Relaxed structures from a DFT study of IrH(CO)3 adsorbed on Ir(111)

They can include metastable forms and reference structures, such as a clean host or a free molecule. Learned potentials proposed many of the starting structures, and made any amorphous part.

A slab (C3HIr97O3), relaxed in rev-vdW-DF2 with the first 64 atoms held:
104
Lattice="10.9144 0 0 -5.4572 9.4522 0 0 0 30" pbc="T T F"
Ir 1.364 0.788 6
Ir 4.093 0.788 6
Ir 6.822 0.788 6
Ir 9.55 0.788 6
Ir 0 3.151 6
Ir 2.729 3.151 6
Ir 5.457 3.151 6
Ir 8.186 3.151 6
Ir -1.364 5.514 6
Ir 1.364 5.514 6
Ir 4.093 5.514 6
Ir 6.822 5.514 6
Ir -2.729 7.877 6
Ir 0 7.877 6
Ir 2.729 7.877 6
Ir 5.457 7.877 6
Ir 0 0 8.228
Ir 2.729 0 8.228
Ir 5.457 0 8.228
Ir 8.186 0 8.228
Ir -1.364 2.363 8.228
Ir 1.364 2.363 8.228
Ir 4.093 2.363 8.228
Ir 6.822 2.363 8.228
Ir -2.729 4.726 8.228
Ir 0 4.726 8.228
Ir 2.729 4.726 8.228
Ir 5.457 4.726 8.228
Ir -4.093 7.089 8.228
Ir -1.364 7.089 8.228
Ir 1.364 7.089 8.228
Ir 4.093 7.089 8.228
Ir 0 1.575 10.456
Ir 2.729 1.575 10.456
Ir 5.457 1.575 10.456
Ir 8.186 1.575 10.456
Ir -1.364 3.938 10.456
Ir 1.364 3.938 10.456
Ir 4.093 3.938 10.456
Ir 6.822 3.938 10.456
Ir -2.729 6.301 10.456
Ir 0 6.301 10.456
Ir 2.729 6.301 10.456
Ir 5.457 6.301 10.456
Ir -4.093 8.665 10.456
Ir -1.364 8.665 10.456
Ir 1.364 8.665 10.456
Ir 4.093 8.665 10.456
Ir 1.364 0.788 12.684
Ir 4.093 0.788 12.684
Ir 6.822 0.788 12.684
Ir 9.55 0.788 12.684
Ir 0 3.151 12.684
Ir 2.729 3.151 12.684
Ir 5.457 3.151 12.684
Ir 8.186 3.151 12.684
Ir -1.364 5.514 12.684
Ir 1.364 5.514 12.684
Ir 4.093 5.514 12.684
Ir 6.822 5.514 12.684
Ir -2.729 7.877 12.684
Ir 0 7.877 12.684
Ir 2.729 7.877 12.684
Ir 5.457 7.877 12.684
Ir 0.006 0.023 14.918
Ir 2.725 0.007 14.895
Ir 8.197 0.004 14.892
Ir -1.346 2.369 14.936
Ir 1.353 2.365 14.936
Ir 4.086 2.357 14.896
Ir 6.834 2.361 14.892
Ir -2.705 4.71 14.92
Ir 0.004 4.702 14.938
Ir 2.721 4.713 14.9
Ir 5.46 4.722 14.895
Ir -4.09 7.087 14.898
Ir -1.356 7.074 14.896
Ir 1.361 7.075 14.895
Ir 4.094 7.087 14.892
Ir 0.003 9.447 14.89
Ir 2.775 1.54 17.082
Ir 8.152 1.542 17.069
Ir 5.467 1.561 17.076
Ir 4.127 3.932 17.07
Ir 6.795 3.93 17.068
Ir 1.442 3.962 17.131
Ir -2.73 6.319 17.072
Ir 0.005 6.334 17.082
Ir 2.749 6.309 17.07
Ir 5.463 6.296 17.073
Ir -4.068 8.634 17.072
Ir 4.087 8.633 17.065
Ir -1.35 8.656 17.078
Ir 1.371 8.655 17.077
Ir 0.007 1.496 17.238
Ir -1.429 3.962 17.236
H 1.751 4.102 18.789
C -0.182 1.277 19.279
C -1.733 3.904 19.276
Ir 0.144 3.243 19.384
O 10.538 0.383 20.028
O 8.295 4.168 20.012
C 0.428 3.41 21.232
O 0.597 3.514 22.369

A slab (C3HIr97O3), relaxed in rev-vdW-DF2 with the first 64 atoms held:
104
Lattice="10.9144 0 0 -5.4572 9.4522 0 0 0 30" pbc="T T F"
Ir 1.364 0.788 6
Ir 4.093 0.788 6
Ir 6.822 0.788 6
Ir 9.55 0.788 6
Ir 0 3.151 6
Ir 2.729 3.151 6
Ir 5.457 3.151 6
Ir 8.186 3.151 6
Ir -1.364 5.514 6
Ir 1.364 5.514 6
Ir 4.093 5.514 6
Ir 6.822 5.514 6
Ir -2.729 7.877 6
Ir 0 7.877 6
Ir 2.729 7.877 6
Ir 5.457 7.877 6
Ir 0 0 8.228
Ir 2.729 0 8.228
Ir 5.457 0 8.228
Ir 8.186 0 8.228
Ir -1.364 2.363 8.228
Ir 1.364 2.363 8.228
Ir 4.093 2.363 8.228
Ir 6.822 2.363 8.228
Ir -2.729 4.726 8.228
Ir 0 4.726 8.228
Ir 2.729 4.726 8.228
Ir 5.457 4.726 8.228
Ir -4.093 7.089 8.228
Ir -1.364 7.089 8.228
Ir 1.364 7.089 8.228
Ir 4.093 7.089 8.228
Ir 0 1.575 10.456
Ir 2.729 1.575 10.456
Ir 5.457 1.575 10.456
Ir 8.186 1.575 10.456
Ir -1.364 3.938 10.456
Ir 1.364 3.938 10.456
Ir 4.093 3.938 10.456
Ir 6.822 3.938 10.456
Ir -2.729 6.301 10.456
Ir 0 6.301 10.456
Ir 2.729 6.301 10.456
Ir 5.457 6.301 10.456
Ir -4.093 8.665 10.456
Ir -1.364 8.665 10.456
Ir 1.364 8.665 10.456
Ir 4.093 8.665 10.456
Ir 1.364 0.788 12.684
Ir 4.093 0.788 12.684
Ir 6.822 0.788 12.684
Ir 9.55 0.788 12.684
Ir 0 3.151 12.684
Ir 2.729 3.151 12.684
Ir 5.457 3.151 12.684
Ir 8.186 3.151 12.684
Ir -1.364 5.514 12.684
Ir 1.364 5.514 12.684
Ir 4.093 5.514 12.684
Ir 6.822 5.514 12.684
Ir -2.729 7.877 12.684
Ir 0 7.877 12.684
Ir 2.729 7.877 12.684
Ir 5.457 7.877 12.684
Ir 0.005 0.002 14.905
Ir 8.196 0.006 14.899
Ir -1.357 2.383 14.915
Ir 1.363 2.366 14.895
Ir 4.1 2.362 14.894
Ir 6.842 2.361 14.89
Ir -2.722 4.716 14.923
Ir -0.018 4.712 14.919
Ir 2.728 4.723 14.902
Ir 5.476 4.726 14.912
Ir -4.076 7.078 14.922
Ir -1.362 7.071 14.908
Ir 1.364 7.08 14.899
Ir 4.11 7.081 14.905
Ir -2.722 9.447 14.894
Ir 0.005 9.448 14.897
Ir 8.195 1.544 17.07
Ir 0.023 1.561 17.079
Ir 2.744 1.572 17.079
Ir 5.469 1.568 17.072
Ir 1.396 3.931 17.079
Ir 4.094 3.928 17.078
Ir 6.784 3.901 17.097
Ir 0.045 6.316 17.071
Ir 2.742 6.299 17.08
Ir 5.449 6.302 17.096
Ir -2.71 6.354 17.142
Ir -4.089 8.687 17.077
Ir -1.339 8.681 17.072
Ir 1.381 8.66 17.082
Ir 4.103 8.66 17.082
Ir -1.327 3.923 17.312
H -2.57 6.517 18.822
C -1.259 3.894 19.273
Ir 7.708 4.841 19.38
C 6.855 3.384 20.204
O -0.617 3.569 20.204
O 6.323 2.515 20.74
C -2.996 5.781 21.011
O -2.935 6.345 22.013

A slab (C3HIr97O3), relaxed in rev-vdW-DF2 with the first 64 atoms held:
104
Lattice="10.9144 0 0 -5.4572 9.4522 0 0 0 30" pbc="T T F"
Ir 1.364 0.788 6
Ir 4.093 0.788 6
Ir 6.822 0.788 6
Ir 9.55 0.788 6
Ir 0 3.151 6
Ir 2.729 3.151 6
Ir 5.457 3.151 6
Ir 8.186 3.151 6
Ir -1.364 5.514 6
Ir 1.364 5.514 6
Ir 4.093 5.514 6
Ir 6.822 5.514 6
Ir -2.729 7.877 6
Ir 0 7.877 6
Ir 2.729 7.877 6
Ir 5.457 7.877 6
Ir 0 0 8.228
Ir 2.729 0 8.228
Ir 5.457 0 8.228
Ir 8.186 0 8.228
Ir -1.364 2.363 8.228
Ir 1.364 2.363 8.228
Ir 4.093 2.363 8.228
Ir 6.822 2.363 8.228
Ir -2.729 4.726 8.228
Ir 0 4.726 8.228
Ir 2.729 4.726 8.228
Ir 5.457 4.726 8.228
Ir -4.093 7.089 8.228
Ir -1.364 7.089 8.228
Ir 1.364 7.089 8.228
Ir 4.093 7.089 8.228
Ir 0 1.575 10.456
Ir 2.729 1.575 10.456
Ir 5.457 1.575 10.456
Ir 8.186 1.575 10.456
Ir -1.364 3.938 10.456
Ir 1.364 3.938 10.456
Ir 4.093 3.938 10.456
Ir 6.822 3.938 10.456
Ir -2.729 6.301 10.456
Ir 0 6.301 10.456
Ir 2.729 6.301 10.456
Ir 5.457 6.301 10.456
Ir -4.093 8.665 10.456
Ir -1.364 8.665 10.456
Ir 1.364 8.665 10.456
Ir 4.093 8.665 10.456
Ir 1.364 0.788 12.684
Ir 4.093 0.788 12.684
Ir 6.822 0.788 12.684
Ir 9.55 0.788 12.684
Ir 0 3.151 12.684
Ir 2.729 3.151 12.684
Ir 5.457 3.151 12.684
Ir 8.186 3.151 12.684
Ir -1.364 5.514 12.684
Ir 1.364 5.514 12.684
Ir 4.093 5.514 12.684
Ir 6.822 5.514 12.684
Ir -2.729 7.877 12.684
Ir 0 7.877 12.684
Ir 2.729 7.877 12.684
Ir 5.457 7.877 12.684
Ir 0.005 0 14.896
Ir 2.734 0.015 14.913
Ir 5.457 0.011 14.918
Ir -1.355 2.361 14.9
Ir 1.389 2.361 14.924
Ir 4.079 2.355 14.906
Ir 6.813 2.35 14.916
Ir 0.01 4.726 14.89
Ir 2.723 4.724 14.881
Ir 5.455 4.718 14.891
Ir 8.183 4.716 14.897
Ir -4.091 7.092 14.896
Ir -1.36 7.094 14.897
Ir 1.366 7.079 14.9
Ir 4.09 7.07 14.913
Ir 2.731 9.443 14.894
Ir -0.006 1.561 17.078
Ir 8.219 1.559 17.077
Ir -1.35 3.927 17.08
Ir 1.321 3.921 17.142
Ir 4.152 3.939 17.076
Ir 6.85 3.94 17.08
Ir -2.717 6.288 17.079
Ir -0.027 6.308 17.074
Ir 5.51 6.305 17.075
Ir -4.098 8.641 17.071
Ir -1.349 8.623 17.073
Ir 1.394 8.638 17.083
Ir 4.101 8.649 17.08
Ir 5.511 1.539 17.152
Ir 2.736 6.319 17.191
Ir 2.72 1.513 17.264
C 2.764 4.694 18.444
H 5.377 1.435 19.062
C 2.734 1.371 19.294
Ir 4.279 2.658 19.377
O 2.914 4.416 19.657
O 2.115 0.792 20.116
C 4.795 2.486 21.174
O 5.153 2.395 22.265

A slab (C3HIr97O3), relaxed in rev-vdW-DF2 with the first 64 atoms held:
104
Lattice="10.9144 0 0 -5.4572 9.4522 0 0 0 30" pbc="T T F"
Ir 1.364 0.788 6
Ir 4.093 0.788 6
Ir 6.822 0.788 6
Ir 9.55 0.788 6
Ir 0 3.151 6
Ir 2.729 3.151 6
Ir 5.457 3.151 6
Ir 8.186 3.151 6
Ir -1.364 5.514 6
Ir 1.364 5.514 6
Ir 4.093 5.514 6
Ir 6.822 5.514 6
Ir -2.729 7.877 6
Ir 0 7.877 6
Ir 2.729 7.877 6
Ir 5.457 7.877 6
Ir 0 0 8.228
Ir 2.729 0 8.228
Ir 5.457 0 8.228
Ir 8.186 0 8.228
Ir -1.364 2.363 8.228
Ir 1.364 2.363 8.228
Ir 4.093 2.363 8.228
Ir 6.822 2.363 8.228
Ir -2.729 4.726 8.228
Ir 0 4.726 8.228
Ir 2.729 4.726 8.228
Ir 5.457 4.726 8.228
Ir -4.093 7.089 8.228
Ir -1.364 7.089 8.228
Ir 1.364 7.089 8.228
Ir 4.093 7.089 8.228
Ir 0 1.575 10.456
Ir 2.729 1.575 10.456
Ir 5.457 1.575 10.456
Ir 8.186 1.575 10.456
Ir -1.364 3.938 10.456
Ir 1.364 3.938 10.456
Ir 4.093 3.938 10.456
Ir 6.822 3.938 10.456
Ir -2.729 6.301 10.456
Ir 0 6.301 10.456
Ir 2.729 6.301 10.456
Ir 5.457 6.301 10.456
Ir -4.093 8.665 10.456
Ir -1.364 8.665 10.456
Ir 1.364 8.665 10.456
Ir 4.093 8.665 10.456
Ir 1.364 0.788 12.684
Ir 4.093 0.788 12.684
Ir 6.822 0.788 12.684
Ir 9.55 0.788 12.684
Ir 0 3.151 12.684
Ir 2.729 3.151 12.684
Ir 5.457 3.151 12.684
Ir 8.186 3.151 12.684
Ir -1.364 5.514 12.684
Ir 1.364 5.514 12.684
Ir 4.093 5.514 12.684
Ir 6.822 5.514 12.684
Ir -2.729 7.877 12.684
Ir 0 7.877 12.684
Ir 2.729 7.877 12.684
Ir 5.457 7.877 12.684
Ir 8.193 -0.001 14.903
Ir -1.36 2.365 14.9
Ir 1.373 2.362 14.897
Ir 4.104 2.366 14.901
Ir 6.83 2.363 14.895
Ir 0.001 4.726 14.901
Ir 2.739 4.725 14.901
Ir 5.474 4.729 14.924
Ir 8.184 4.723 14.921
Ir -1.371 7.078 14.916
Ir 1.368 7.087 14.905
Ir 4.099 7.087 14.897
Ir 6.822 7.079 14.921
Ir -5.451 9.447 14.9
Ir -2.723 9.445 14.901
Ir 0.005 9.45 14.902
Ir 0.016 1.57 17.082
Ir 2.745 1.57 17.084
Ir 5.477 1.568 17.079
Ir 8.201 1.565 17.079
Ir -1.32 3.913 17.082
Ir 1.379 3.932 17.084
Ir 4.081 3.922 17.087
Ir 6.84 3.907 17.128
Ir 0.036 6.298 17.081
Ir 2.743 6.299 17.078
Ir 5.45 6.312 17.134
Ir -4.083 8.695 17.08
Ir -1.339 8.675 17.08
Ir 1.38 8.662 17.083
Ir 4.107 8.664 17.079
Ir -2.687 6.311 17.152
H -2.636 6.34 18.855
Ir 6.699 5.421 19.34
C 5.126 4.505 19.916
O 4.245 3.992 20.448
C 7.932 4.365 20.387
C 6.396 7.019 20.381
O 8.643 3.726 21.02
O 6.193 7.959 21.007

A slab (C3HIr97O3), relaxed in rev-vdW-DF2 with the first 64 atoms held:
104
Lattice="10.9144 0 0 -5.4572 9.4522 0 0 0 30" pbc="T T F"
Ir 1.364 0.788 6
Ir 4.093 0.788 6
Ir 6.822 0.788 6
Ir 9.55 0.788 6
Ir 0 3.151 6
Ir 2.729 3.151 6
Ir 5.457 3.151 6
Ir 8.186 3.151 6
Ir -1.364 5.514 6
Ir 1.364 5.514 6
Ir 4.093 5.514 6
Ir 6.822 5.514 6
Ir -2.729 7.877 6
Ir 0 7.877 6
Ir 2.729 7.877 6
Ir 5.457 7.877 6
Ir 0 0 8.228
Ir 2.729 0 8.228
Ir 5.457 0 8.228
Ir 8.186 0 8.228
Ir -1.364 2.363 8.228
Ir 1.364 2.363 8.228
Ir 4.093 2.363 8.228
Ir 6.822 2.363 8.228
Ir -2.729 4.726 8.228
Ir 0 4.726 8.228
Ir 2.729 4.726 8.228
Ir 5.457 4.726 8.228
Ir -4.093 7.089 8.228
Ir -1.364 7.089 8.228
Ir 1.364 7.089 8.228
Ir 4.093 7.089 8.228
Ir 0 1.575 10.456
Ir 2.729 1.575 10.456
Ir 5.457 1.575 10.456
Ir 8.186 1.575 10.456
Ir -1.364 3.938 10.456
Ir 1.364 3.938 10.456
Ir 4.093 3.938 10.456
Ir 6.822 3.938 10.456
Ir -2.729 6.301 10.456
Ir 0 6.301 10.456
Ir 2.729 6.301 10.456
Ir 5.457 6.301 10.456
Ir -4.093 8.665 10.456
Ir -1.364 8.665 10.456
Ir 1.364 8.665 10.456
Ir 4.093 8.665 10.456
Ir 1.364 0.788 12.684
Ir 4.093 0.788 12.684
Ir 6.822 0.788 12.684
Ir 9.55 0.788 12.684
Ir 0 3.151 12.684
Ir 2.729 3.151 12.684
Ir 5.457 3.151 12.684
Ir 8.186 3.151 12.684
Ir -1.364 5.514 12.684
Ir 1.364 5.514 12.684
Ir 4.093 5.514 12.684
Ir 6.822 5.514 12.684
Ir -2.729 7.877 12.684
Ir 0 7.877 12.684
Ir 2.729 7.877 12.684
Ir 5.457 7.877 12.684
Ir 2.73 0.008 14.901
Ir 5.46 0.002 14.895
Ir 8.193 0.008 14.898
Ir -1.346 2.372 14.928
Ir 1.356 2.365 14.919
Ir 4.086 2.362 14.902
Ir 6.832 2.366 14.897
Ir -2.7 4.712 14.932
Ir 0.005 4.713 14.925
Ir 2.723 4.719 14.906
Ir 5.461 4.726 14.903
Ir -4.088 7.087 14.901
Ir -1.36 7.081 14.897
Ir 1.363 7.08 14.898
Ir 4.093 7.088 14.897
Ir -5.452 9.451 14.882
Ir 0.003 1.538 17.101
Ir 2.752 1.561 17.102
Ir 5.464 1.571 17.081
Ir 8.162 1.557 17.076
Ir 4.119 3.939 17.075
Ir 6.802 3.935 17.078
Ir 1.408 3.967 17.142
Ir -2.734 6.329 17.079
Ir 0.002 6.345 17.073
Ir 2.749 6.32 17.073
Ir 5.462 6.306 17.081
Ir -4.086 8.662 17.073
Ir -1.356 8.668 17.078
Ir 1.374 8.664 17.082
Ir 4.104 8.665 17.071
Ir -1.4 3.959 17.297
H 1.469 4.176 18.824
C -1.476 4.027 19.26
Ir 0.304 2.821 19.389
C -0.533 1.353 20.211
O -2.094 4.433 20.177
O 9.893 0.459 20.745
C 0.977 3.507 21.022
O 1.415 3.875 22.021
